Relaxed crystal structures

HgZn3Se4 (Pmn21), relaxed in r2SCAN+rVV10:
{"group": "Pmn2_1", "cell": {"a": 8.127, "b": 7.031, "c": 6.69}, "sites": [["Hg", "2a", 0, 0.1651, 0], ["Zn", "2a", 0, 0.8261, 0.4948], ["Zn", "4b", 0.2495, 0.3357, 0.4927], ["Se", "2a", 0, 0.161, 0.3953], ["Se", "2a", 0, 0.8109, 0.86], ["Se", "4b", 0.2364, 0.6579, 0.3583]]}
